Relaxed structures from a DFT study of these cases:
- MoCl5 adsorbed on a full inhibitor layer of trimethoxy(propyl)silane (bound by Si(nPr)(OMe)3 → SiC6H15O3* + ½ H2; 1.9 per nm²) on bare Ru(0001)
- the reaction MoCl5 → MoCl4* + Cl* at a full inhibitor layer of trimethoxy(propyl)silane (bound by Si(nPr)(OMe)3 → SiC6H15O3* + ½ H2; 1.9 per nm²) on bare Ru(0001)
- MoCl5 adsorbed on a full inhibitor layer of trimethoxy(propyl)silane (bound by Si(nPr)(OMe)3 → SiC6H15O3* + ½ H2; 1.9 per nm²), less one molecule per cell, on bare Ru(0001)
- the reaction MoCl5 → MoCl4* + Cl* at a full inhibitor layer of trimethoxy(propyl)silane (bound by Si(nPr)(OMe)3 → SiC6H15O3* + ½ H2; 1.9 per nm²), less one molecule per cell, on bare Ru(0001)

They can include metastable forms and reference structures, such as a clean host or a free molecule. Learned potentials proposed many of the starting structures, and made any amorphous part.

A slab (C12Cl5H30MoO6Ru100Si2, net moment 0.7 μB), relaxed in r2SCAN+rVV10 with the first 50 atoms held:
156
Lattice="13.485 0 0 -6.7425 11.6784 0 0 0 25" pbc="T T F"
Ru 0 1.557 6
Ru 2.697 1.557 6
Ru 5.394 1.557 6
Ru 8.091 1.557 6
Ru 10.788 1.557 6
Ru -1.349 3.893 6
Ru 1.348 3.893 6
Ru 4.045 3.893 6
Ru 6.742 3.893 6
Ru 9.439 3.893 6
Ru -2.697 6.229 6
Ru 0 6.229 6
Ru 2.697 6.229 6
Ru 5.394 6.229 6
Ru 8.091 6.229 6
Ru -4.046 8.564 6
Ru -1.349 8.564 6
Ru 1.348 8.564 6
Ru 4.045 8.564 6
Ru 6.742 8.564 6
Ru -5.394 10.9 6
Ru -2.697 10.9 6
Ru 0 10.9 6
Ru 2.697 10.9 6
Ru 5.394 10.9 6
Ru 1.348 0.779 8.126
Ru 4.045 0.779 8.126
Ru 6.742 0.779 8.126
Ru 9.439 0.779 8.126
Ru 12.136 0.779 8.126
Ru 0 3.114 8.126
Ru 2.697 3.114 8.126
Ru 5.394 3.114 8.126
Ru 8.091 3.114 8.126
Ru 10.788 3.114 8.126
Ru -1.349 5.45 8.126
Ru 1.348 5.45 8.126
Ru 4.045 5.45 8.126
Ru 6.742 5.45 8.126
Ru 9.439 5.45 8.126
Ru -2.697 7.786 8.126
Ru 0 7.786 8.126
Ru 2.697 7.786 8.126
Ru 5.394 7.786 8.126
Ru 8.091 7.786 8.126
Ru -4.046 10.121 8.126
Ru -1.349 10.121 8.126
Ru 1.348 10.121 8.126
Ru 4.045 10.121 8.126
Ru 6.742 10.121 8.126
Ru 2.694 1.56 10.249
Ru 5.399 1.557 10.245
Ru -2.692 6.227 10.236
Ru -1.346 8.57 10.248
Ru -5.386 10.896 10.235
Ru -2.684 10.9 10.24
Ru 5.383 10.905 10.207
Ru -0.002 1.558 10.269
Ru 8.089 1.561 10.251
Ru 10.791 1.558 10.265
Ru -1.344 3.894 10.252
Ru 1.344 3.896 10.268
Ru 4.04 3.902 10.26
Ru 6.74 3.899 10.254
Ru 9.445 3.896 10.256
Ru -0.001 6.226 10.252
Ru 2.696 6.234 10.256
Ru 5.401 6.24 10.261
Ru 8.085 6.237 10.252
Ru -4.057 8.566 10.288
Ru 1.351 8.563 10.27
Ru 4.044 8.561 10.269
Ru 6.746 8.566 10.265
Ru 0.007 10.906 10.253
Ru 2.68 10.905 10.272
Ru 12.152 0.729 12.305
Ru 1.359 0.779 12.284
Ru 4.027 0.803 12.271
Ru 6.701 0.811 12.338
Ru 9.423 0.825 12.337
Ru -0.003 3.094 12.342
Ru 2.714 3.099 12.28
Ru 5.364 3.128 12.304
Ru 8.098 3.149 12.277
Ru 10.769 3.125 12.28
Ru 4.054 5.428 12.284
Ru 6.741 5.403 12.3
Ru 9.422 5.407 12.28
Ru -1.38 5.471 12.34
Ru -2.671 7.796 12.287
Ru 0.007 7.799 12.28
Ru 2.683 7.787 12.286
Ru -4.021 10.149 12.34
Ru -1.346 10.113 12.27
Ru 1.338 10.106 12.344
Ru 4.051 10.133 12.296
Ru 6.758 10.154 12.284
Ru 1.377 5.458 12.353
Ru 8.139 7.747 12.397
Ru 5.35 7.761 12.399
H 5.216 2.742 14.357
H -2.38 7.687 14.351
Cl 5.135 10.899 14.423
C 6.336 0.845 14.479
C -1.54 5.669 14.49
Mo 6.941 9.03 14.499
H 5.568 0.071 14.648
O 9.295 0.895 14.59
O -0.108 3.139 14.595
O 1.312 5.435 14.647
H -0.63 7.639 14.632
O 1.257 10.23 14.587
Cl 8.367 7.079 14.712
Cl -4.417 10.392 14.708
H 1.463 1.798 14.821
H 11.048 1.922 14.843
H 7.675 3.327 14.801
H -2.474 5.173 14.794
Cl 5.067 7.54 14.776
H 3.326 5.697 14.924
C -1.575 7.136 14.911
H 1.841 8.284 14.86
Si 7.898 0.143 15.1
C 5.86 2.171 15.084
Si -0.122 4.73 15.121
H 2.761 4.044 15.235
C 0.541 2.082 15.34
H -0.129 1.224 15.38
C 10.127 1.745 15.402
C 2.522 5.105 15.359
C 1.914 9.232 15.399
H 2.964 9.487 15.549
H 9.626 2.697 15.582
C 6.936 3.117 15.589
H 5.143 1.968 15.892
H 6.512 4.081 15.879
H 10.346 1.244 16.345
H 0.778 2.428 16.346
H 2.398 5.35 16.415
C -1.872 7.425 16.382
H 1.403 9.153 16.36
H 7.462 2.697 16.452
H -1.968 8.5 16.548
O 8.099 0.123 16.727
H -2.817 6.963 16.678
O 0.034 4.649 16.754
Cl 6.846 9.476 16.857
H -1.075 7.037 17.02
H -1.977 4.611 17.313
H -0.364 10.729 17.257
H -1.093 3.08 17.532
C -1.014 4.171 17.589
C 0.283 11.535 17.621
H 6.414 0.752 17.766
H -0.784 4.45 18.617
H 0.707 11.237 18.58

A slab (C12Cl5H30MoO6Ru100Si2, net moment 0.7 μB), relaxed in r2SCAN+rVV10 with the first 50 atoms held:
156
Lattice="13.485 0 0 -6.7425 11.6784 0 0 0 25" pbc="T T F"
Ru 0 1.557 6
Ru 2.697 1.557 6
Ru 5.394 1.557 6
Ru 8.091 1.557 6
Ru 10.788 1.557 6
Ru -1.349 3.893 6
Ru 1.348 3.893 6
Ru 4.045 3.893 6
Ru 6.742 3.893 6
Ru 9.439 3.893 6
Ru -2.697 6.229 6
Ru 0 6.229 6
Ru 2.697 6.229 6
Ru 5.394 6.229 6
Ru 8.091 6.229 6
Ru -4.046 8.564 6
Ru -1.349 8.564 6
Ru 1.348 8.564 6
Ru 4.045 8.564 6
Ru 6.742 8.564 6
Ru -5.394 10.9 6
Ru -2.697 10.9 6
Ru 0 10.9 6
Ru 2.697 10.9 6
Ru 5.394 10.9 6
Ru 1.348 0.779 8.126
Ru 4.045 0.779 8.126
Ru 6.742 0.779 8.126
Ru 9.439 0.779 8.126
Ru 12.136 0.779 8.126
Ru 0 3.114 8.126
Ru 2.697 3.114 8.126
Ru 5.394 3.114 8.126
Ru 8.091 3.114 8.126
Ru 10.788 3.114 8.126
Ru -1.349 5.45 8.126
Ru 1.348 5.45 8.126
Ru 4.045 5.45 8.126
Ru 6.742 5.45 8.126
Ru 9.439 5.45 8.126
Ru -2.697 7.786 8.126
Ru 0 7.786 8.126
Ru 2.697 7.786 8.126
Ru 5.394 7.786 8.126
Ru 8.091 7.786 8.126
Ru -4.046 10.121 8.126
Ru -1.349 10.121 8.126
Ru 1.348 10.121 8.126
Ru 4.045 10.121 8.126
Ru 6.742 10.121 8.126
Ru 2.694 1.559 10.249
Ru 5.399 1.557 10.245
Ru -2.691 6.226 10.236
Ru 8.087 6.237 10.243
Ru -1.346 8.57 10.248
Ru -5.39 10.891 10.248
Ru -2.686 10.901 10.24
Ru 5.384 10.905 10.208
Ru -0.002 1.557 10.265
Ru 8.09 1.561 10.254
Ru 10.791 1.56 10.265
Ru -1.343 3.894 10.251
Ru 1.345 3.897 10.266
Ru 4.04 3.901 10.26
Ru 6.74 3.897 10.251
Ru 9.446 3.895 10.256
Ru 0 6.226 10.252
Ru 2.698 6.234 10.256
Ru 5.399 6.24 10.263
Ru -4.057 8.567 10.286
Ru 1.351 8.562 10.268
Ru 4.045 8.562 10.269
Ru 6.749 8.568 10.272
Ru 0.008 10.905 10.254
Ru 2.681 10.905 10.271
Ru 12.15 0.745 12.296
Ru 1.364 0.785 12.283
Ru 4.026 0.802 12.272
Ru 6.704 0.811 12.34
Ru 9.43 0.821 12.34
Ru 0 3.092 12.339
Ru 2.715 3.099 12.28
Ru 5.364 3.128 12.303
Ru 8.099 3.145 12.277
Ru 10.772 3.122 12.279
Ru 4.053 5.426 12.285
Ru 6.741 5.402 12.296
Ru 9.419 5.412 12.28
Ru -1.379 5.47 12.339
Ru -2.669 7.795 12.287
Ru 0.008 7.799 12.279
Ru 2.683 7.786 12.284
Ru -4.019 10.147 12.345
Ru -1.346 10.114 12.27
Ru 1.339 10.104 12.341
Ru 4.047 10.131 12.294
Ru 6.752 10.161 12.313
Ru 1.377 5.46 12.353
Ru 8.143 7.747 12.393
Ru 5.35 7.757 12.397
H 5.259 2.759 14.374
H -2.394 7.672 14.352
Cl 5.239 10.838 14.407
C 6.362 0.854 14.485
C -1.549 5.656 14.488
Mo 6.995 8.941 14.497
O 9.327 0.856 14.595
O -0.102 3.131 14.592
O 1.263 10.218 14.585
H 5.58 0.097 14.661
H 7.731 3.332 14.738
O 1.301 5.437 14.652
Cl 8.378 6.946 14.677
H -0.652 7.628 14.665
Cl -4.365 10.289 14.727
H 1.529 1.859 14.818
H -2.481 5.152 14.784
Cl 5.082 7.503 14.771
H 3.31 5.722 14.942
C -1.599 7.118 14.923
H 1.833 8.267 14.859
Si 7.915 0.129 15.102
H 11.165 1.624 15.084
C 5.917 2.192 15.089
H 9.833 2.8 15.117
Si -0.129 4.722 15.12
H -0.042 1.201 15.335
C 0.586 2.09 15.326
H 2.763 4.065 15.253
C 10.124 1.774 15.363
C 2.511 5.123 15.373
C 1.946 9.223 15.379
H 3.005 9.464 15.472
C 7.017 3.13 15.552
H 5.223 2.006 15.921
H 6.613 4.1 15.851
H 0.788 2.424 16.344
H 9.979 1.578 16.425
H 7.574 2.712 16.397
H 2.377 5.368 16.427
C -1.928 7.387 16.39
H 1.484 9.167 16.366
H -2.05 8.458 16.566
O 8.11 0.1 16.73
H -2.867 6.902 16.666
O 0.018 4.637 16.754
Cl 6.933 9.311 16.868
H -1.134 7.009 17.039
H -2.002 4.549 17.28
H -0.259 10.609 17.334
H -1.081 3.045 17.526
H 6.332 0.673 17.646
C -1.032 4.138 17.575
C 0.291 11.513 17.62
H -0.827 4.432 18.604
H 0.706 11.368 18.617

A slab (C12Cl5H30MoO6Ru100Si2, net moment 0.7 μB), relaxed in r2SCAN+rVV10 with the first 50 atoms held:
156
Lattice="13.485 0 0 -6.7425 11.6784 0 0 0 25" pbc="T T F"
Ru 0 1.557 6
Ru 2.697 1.557 6
Ru 5.394 1.557 6
Ru 8.091 1.557 6
Ru 10.788 1.557 6
Ru -1.349 3.893 6
Ru 1.348 3.893 6
Ru 4.045 3.893 6
Ru 6.742 3.893 6
Ru 9.439 3.893 6
Ru -2.697 6.229 6
Ru 0 6.229 6
Ru 2.697 6.229 6
Ru 5.394 6.229 6
Ru 8.091 6.229 6
Ru -4.046 8.564 6
Ru -1.349 8.564 6
Ru 1.348 8.564 6
Ru 4.045 8.564 6
Ru 6.742 8.564 6
Ru -5.394 10.9 6
Ru -2.697 10.9 6
Ru 0 10.9 6
Ru 2.697 10.9 6
Ru 5.394 10.9 6
Ru 1.348 0.779 8.126
Ru 4.045 0.779 8.126
Ru 6.742 0.779 8.126
Ru 9.439 0.779 8.126
Ru 12.136 0.779 8.126
Ru 0 3.114 8.126
Ru 2.697 3.114 8.126
Ru 5.394 3.114 8.126
Ru 8.091 3.114 8.126
Ru 10.788 3.114 8.126
Ru -1.349 5.45 8.126
Ru 1.348 5.45 8.126
Ru 4.045 5.45 8.126
Ru 6.742 5.45 8.126
Ru 9.439 5.45 8.126
Ru -2.697 7.786 8.126
Ru 0 7.786 8.126
Ru 2.697 7.786 8.126
Ru 5.394 7.786 8.126
Ru 8.091 7.786 8.126
Ru -4.046 10.121 8.126
Ru -1.349 10.121 8.126
Ru 1.348 10.121 8.126
Ru 4.045 10.121 8.126
Ru 6.742 10.121 8.126
Ru 5.402 1.565 10.248
Ru 8.093 1.564 10.235
Ru -2.692 6.227 10.238
Ru -5.381 10.901 10.226
Ru -2.688 10.9 10.248
Ru 5.383 10.905 10.21
Ru -0.005 1.556 10.276
Ru 2.69 1.563 10.254
Ru 10.788 1.556 10.271
Ru -1.346 3.892 10.254
Ru 1.342 3.895 10.27
Ru 4.038 3.897 10.251
Ru 6.743 3.896 10.253
Ru 9.443 3.895 10.253
Ru -0.002 6.225 10.254
Ru 2.698 6.229 10.251
Ru 5.4 6.239 10.257
Ru 8.087 6.24 10.254
Ru -4.053 8.568 10.288
Ru -1.346 8.573 10.26
Ru 1.347 8.555 10.259
Ru 4.048 8.56 10.265
Ru 6.745 8.562 10.258
Ru 0.007 10.907 10.253
Ru 2.683 10.906 10.267
Ru 12.139 0.726 12.319
Ru 1.344 0.771 12.285
Ru 4.031 0.829 12.287
Ru 6.693 0.772 12.334
Ru 9.393 0.819 12.338
Ru -0.01 3.095 12.342
Ru 2.718 3.115 12.282
Ru 5.389 3.147 12.289
Ru 8.078 3.139 12.279
Ru 10.759 3.118 12.284
Ru 4.058 5.413 12.282
Ru 6.744 5.393 12.3
Ru 9.419 5.402 12.28
Ru -1.386 5.469 12.34
Ru -2.677 7.787 12.289
Ru 0.009 7.786 12.279
Ru 2.687 7.771 12.276
Ru 1.376 10.066 12.324
Ru 4.057 10.135 12.293
Ru 6.762 10.149 12.263
Ru -4.038 10.151 12.33
Ru -1.318 10.152 12.309
Ru 1.374 5.459 12.354
Ru 5.349 7.761 12.399
Ru 8.137 7.752 12.397
C 6.036 0.066 14.264
H -2.396 7.692 14.342
H -1.047 10.652 14.281
H 4.069 1.076 14.394
Cl 5.026 10.974 14.443
C -1.561 5.669 14.488
Mo 6.877 9.085 14.5
O 1.387 10.004 14.542
O 9.011 0.82 14.608
O -0.129 3.143 14.594
H 5.803 2.866 14.743
O 1.29 5.44 14.654
Cl 8.354 7.184 14.73
H -0.652 7.638 14.656
Cl -4.501 10.47 14.683
H 1.487 1.861 14.85
H -2.496 5.17 14.786
Cl 5.077 7.514 14.773
H 2.146 8.124 14.808
H 3.303 5.705 14.944
C -1.603 7.134 14.913
C 4.977 0.872 15.022
Si 0.97 11.54 15.019
H 10.576 2.044 15.096
Si -0.145 4.731 15.121
H 8.967 2.799 15.247
H 2.738 4.053 15.242
H -0.102 1.206 15.315
C 0.532 2.09 15.335
C 9.544 1.884 15.417
C 2.497 5.112 15.372
C 2.077 9.058 15.374
C 5.46 2.208 15.556
H 3.077 9.414 15.62
H 4.564 0.266 15.839
H 4.665 2.73 16.093
H 6.304 2.081 16.242
H 1.495 8.887 16.283
H 0.708 2.411 16.361
H 2.366 5.35 16.428
C -1.935 7.408 16.379
H 9.511 1.594 16.467
H -2.078 8.478 16.548
H -2.864 6.909 16.66
O 1.011 11.618 16.652
O 0.003 4.653 16.756
Cl 6.764 9.574 16.849
H -1.134 7.05 17.031
H -0.593 10.305 16.958
H -2.021 4.565 17.267
C 0.028 11.03 17.494
H -1.087 3.082 17.58
C -1.049 4.176 17.587
H 6.122 0.128 17.906
H 0.535 10.518 18.313
H -0.857 4.513 18.605

A slab (C12H30O6Ru100Si2), relaxed in r2SCAN+rVV10 with the first 50 atoms held:
150
Lattice="13.485 0 0 -6.7425 11.6784 0 0 0 27.5" pbc="T T F"
Ru 0 1.557 6
Ru 2.697 1.557 6
Ru 5.394 1.557 6
Ru 8.091 1.557 6
Ru 10.788 1.557 6
Ru -1.349 3.893 6
Ru 1.348 3.893 6
Ru 4.045 3.893 6
Ru 6.742 3.893 6
Ru 9.439 3.893 6
Ru -2.697 6.229 6
Ru 0 6.229 6
Ru 2.697 6.229 6
Ru 5.394 6.229 6
Ru 8.091 6.229 6
Ru -4.046 8.564 6
Ru -1.349 8.564 6
Ru 1.348 8.564 6
Ru 4.045 8.564 6
Ru 6.742 8.564 6
Ru -5.394 10.9 6
Ru -2.697 10.9 6
Ru 0 10.9 6
Ru 2.697 10.9 6
Ru 5.394 10.9 6
Ru 1.348 0.779 8.126
Ru 4.045 0.779 8.126
Ru 6.742 0.779 8.126
Ru 9.439 0.779 8.126
Ru 12.136 0.779 8.126
Ru 0 3.114 8.126
Ru 2.697 3.114 8.126
Ru 5.394 3.114 8.126
Ru 8.091 3.114 8.126
Ru 10.788 3.114 8.126
Ru -1.349 5.45 8.126
Ru 1.348 5.45 8.126
Ru 4.045 5.45 8.126
Ru 6.742 5.45 8.126
Ru 9.439 5.45 8.126
Ru -2.697 7.786 8.126
Ru 0 7.786 8.126
Ru 2.697 7.786 8.126
Ru 5.394 7.786 8.126
Ru 8.091 7.786 8.126
Ru -4.046 10.121 8.126
Ru -1.349 10.121 8.126
Ru 1.348 10.121 8.126
Ru 4.045 10.121 8.126
Ru 6.742 10.121 8.126
Ru 5.404 1.561 10.245
Ru 8.092 1.558 10.237
Ru 4.04 3.891 10.245
Ru 6.742 3.89 10.249
Ru 9.438 3.894 10.247
Ru -2.695 6.226 10.248
Ru 5.394 6.227 10.248
Ru 4.048 8.562 10.243
Ru 6.745 8.559 10.246
Ru -2.703 10.895 10.246
Ru -0.006 1.549 10.26
Ru 2.687 1.563 10.255
Ru 10.785 1.553 10.263
Ru -1.349 3.892 10.251
Ru 1.345 3.895 10.267
Ru -0.002 6.226 10.257
Ru 2.699 6.226 10.258
Ru 8.088 6.231 10.255
Ru -4.047 8.569 10.266
Ru -1.349 8.571 10.256
Ru 1.347 8.558 10.251
Ru -5.389 10.898 10.257
Ru 0.007 10.91 10.253
Ru 2.696 10.905 10.265
Ru 5.392 10.901 10.252
Ru 12.129 0.746 12.294
Ru 1.34 0.752 12.297
Ru 4.005 0.805 12.3
Ru 6.687 0.769 12.345
Ru -0.012 3.085 12.335
Ru 2.722 3.11 12.283
Ru 5.39 3.143 12.296
Ru 8.077 3.141 12.29
Ru 10.761 3.108 12.28
Ru 4.075 5.448 12.296
Ru 6.743 5.442 12.31
Ru 9.401 5.446 12.292
Ru -1.385 5.468 12.341
Ru 1.374 5.465 12.349
Ru -2.721 7.792 12.309
Ru 0.01 7.793 12.277
Ru 2.731 7.769 12.277
Ru 5.398 7.786 12.302
Ru 8.077 7.787 12.305
Ru -4.068 10.119 12.306
Ru -1.335 10.147 12.322
Ru 1.396 10.063 12.327
Ru 4.094 10.107 12.287
Ru 6.749 10.119 12.305
Ru 9.435 0.803 12.358
H -2.539 7.591 14.348
H -0.989 10.548 14.256
C -0.703 11.66 14.254
H 4.025 0.894 14.389
C -1.583 5.629 14.496
O -0.106 3.157 14.583
O 1.461 9.985 14.573
O 9.015 0.808 14.662
O 1.288 5.484 14.65
H -0.809 7.645 14.746
H 5.689 2.743 14.818
H -2.489 5.061 14.757
H 1.402 1.765 14.869
C -1.732 7.076 14.947
H 2.571 8.3 14.909
C 4.937 0.717 15.022
H 3.27 5.92 14.952
H 3.5 9.819 14.999
Si 0.97 11.514 15.018
Si -0.129 4.743 15.115
H 10.445 2.178 15.159
H 8.785 2.817 15.157
H 2.847 4.221 15.226
H -0.244 1.217 15.255
C 0.449 2.057 15.325
C 2.547 9.339 15.251
C 9.409 1.957 15.426
C 2.513 5.253 15.372
C 5.346 2.058 15.606
H 4.541 0.066 15.814
H 4.507 2.534 16.12
H 6.165 1.946 16.323
H 2.376 9.381 16.329
H 0.61 2.35 16.363
H 2.354 5.46 16.431
C -2.159 7.292 16.399
H 9.321 1.736 16.49
H -3.084 6.749 16.609
H -2.345 8.351 16.593
O 0.973 11.582 16.661
O 0.035 4.651 16.754
H -0.444 10.051 16.859
H -1.387 6.943 17.088
H -1.991 4.538 17.249
C 0.035 10.851 17.437
H -1.031 3.092 17.626
C -1.013 4.186 17.591
H -0.741 11.52 17.818
H 0.557 10.4 18.282
H -0.839 4.564 18.599

A slab (C12Cl5H30MoO6Ru100Si2, net moment 0.1 μB), relaxed in r2SCAN+rVV10 with the first 50 atoms held:
156
Lattice="13.485 0 0 -6.7425 11.6784 0 0 0 25" pbc="T T F"
Ru 0 1.557 6
Ru 2.697 1.557 6
Ru 5.394 1.557 6
Ru 8.091 1.557 6
Ru 10.788 1.557 6
Ru -1.349 3.893 6
Ru 1.348 3.893 6
Ru 4.045 3.893 6
Ru 6.742 3.893 6
Ru 9.439 3.893 6
Ru -2.697 6.229 6
Ru 0 6.229 6
Ru 2.697 6.229 6
Ru 5.394 6.229 6
Ru 8.091 6.229 6
Ru -4.046 8.564 6
Ru -1.349 8.564 6
Ru 1.348 8.564 6
Ru 4.045 8.564 6
Ru 6.742 8.564 6
Ru -5.394 10.9 6
Ru -2.697 10.9 6
Ru 0 10.9 6
Ru 2.697 10.9 6
Ru 5.394 10.9 6
Ru 1.348 0.779 8.126
Ru 4.045 0.779 8.126
Ru 6.742 0.779 8.126
Ru 9.439 0.779 8.126
Ru 12.136 0.779 8.126
Ru 0 3.114 8.126
Ru 2.697 3.114 8.126
Ru 5.394 3.114 8.126
Ru 8.091 3.114 8.126
Ru 10.788 3.114 8.126
Ru -1.349 5.45 8.126
Ru 1.348 5.45 8.126
Ru 4.045 5.45 8.126
Ru 6.742 5.45 8.126
Ru 9.439 5.45 8.126
Ru -2.697 7.786 8.126
Ru 0 7.786 8.126
Ru 2.697 7.786 8.126
Ru 5.394 7.786 8.126
Ru 8.091 7.786 8.126
Ru -4.046 10.121 8.126
Ru -1.349 10.121 8.126
Ru 1.348 10.121 8.126
Ru 4.045 10.121 8.126
Ru 6.742 10.121 8.126
Ru 2.69 1.575 10.247
Ru 5.404 1.556 10.246
Ru -1.343 3.895 10.249
Ru 6.749 3.889 10.247
Ru 9.444 3.897 10.248
Ru -2.694 6.225 10.236
Ru -0.002 6.225 10.248
Ru 5.397 6.217 10.217
Ru -1.349 8.569 10.245
Ru -5.395 10.893 10.218
Ru -2.688 10.898 10.237
Ru 5.393 10.907 10.235
Ru -0.008 1.547 10.268
Ru 8.094 1.554 10.256
Ru 10.788 1.558 10.257
Ru 1.344 3.893 10.269
Ru 4.033 3.892 10.257
Ru 2.691 6.229 10.273
Ru 8.085 6.233 10.28
Ru -4.068 8.558 10.287
Ru 1.351 8.565 10.26
Ru 4.056 8.562 10.263
Ru 6.737 8.574 10.26
Ru 0.005 10.907 10.257
Ru 2.684 10.904 10.275
Ru 1.368 0.785 12.308
Ru 4.027 0.787 12.277
Ru 6.718 0.817 12.341
Ru 9.452 0.804 12.339
Ru 12.131 0.788 12.288
Ru -0.019 3.095 12.338
Ru 2.704 3.13 12.284
Ru 5.373 3.097 12.289
Ru 8.12 3.142 12.278
Ru 10.772 3.12 12.271
Ru 4.046 5.437 12.303
Ru 6.745 5.416 12.306
Ru 9.434 5.428 12.281
Ru -1.393 5.467 12.33
Ru -2.673 7.797 12.289
Ru -0.001 7.798 12.272
Ru 2.682 7.784 12.281
Ru -4.007 10.149 12.297
Ru -1.341 10.095 12.266
Ru 1.323 10.103 12.342
Ru 4.042 10.104 12.322
Ru 1.351 5.459 12.356
Ru 5.325 7.72 12.371
Ru 8.141 7.752 12.409
Ru 6.756 10.228 12.412
Cl 5.416 6.105 14.282
H -2.566 7.618 14.348
Mo 6.503 9.104 14.281
Cl -3.898 11.667 14.271
H 5.482 2.925 14.377
C 6.475 0.954 14.498
C -1.688 5.618 14.473
O 9.384 0.812 14.553
O -0.212 3.155 14.577
H 8.037 3.302 14.628
O 1.213 10.232 14.595
H 5.646 0.257 14.684
H -2.614 5.087 14.743
O 1.16 5.494 14.653
H -0.832 7.586 14.661
Cl 4.139 9.566 14.719
Cl 8.399 7.765 14.835
H 0.215 1.168 14.888
C -1.767 7.071 14.917
H 11.385 0.643 15.029
H 1.263 8.221 14.953
Si 7.973 0.14 15.11
C 6.134 2.326 15.076
H 10.695 2.293 15.105
Si -0.243 4.734 15.117
H 2.846 6.529 15.192
C 10.516 1.236 15.325
H 2.986 4.765 15.323
C 0.428 2.124 15.362
H 1.509 2.281 15.382
C 7.328 3.182 15.467
C 2.325 5.619 15.488
C 1.089 9.139 15.516
H 7.029 4.188 15.765
H 5.47 2.21 15.944
H 0.082 9.124 15.939
H 7.887 2.725 16.29
H 1.829 9.233 16.311
Cl 6.831 10.367 16.278
H 10.315 1.085 16.385
H 0.026 2.129 16.374
C -2.095 7.32 16.389
H 2.021 5.672 16.533
H -2.292 8.38 16.571
O 8.186 0.102 16.735
H -2.987 6.765 16.685
O -0.09 4.655 16.751
H -1.264 7.004 17.024
H -2.105 4.201 17.102
H -0.541 11.348 17.252
C -1.136 4.232 17.613
C 7.119 0.094 17.673
H 6.904 1.112 18.008
H -0.914 3.237 18.008
H -1.212 4.93 18.448
H 0.678 11.173 18.533
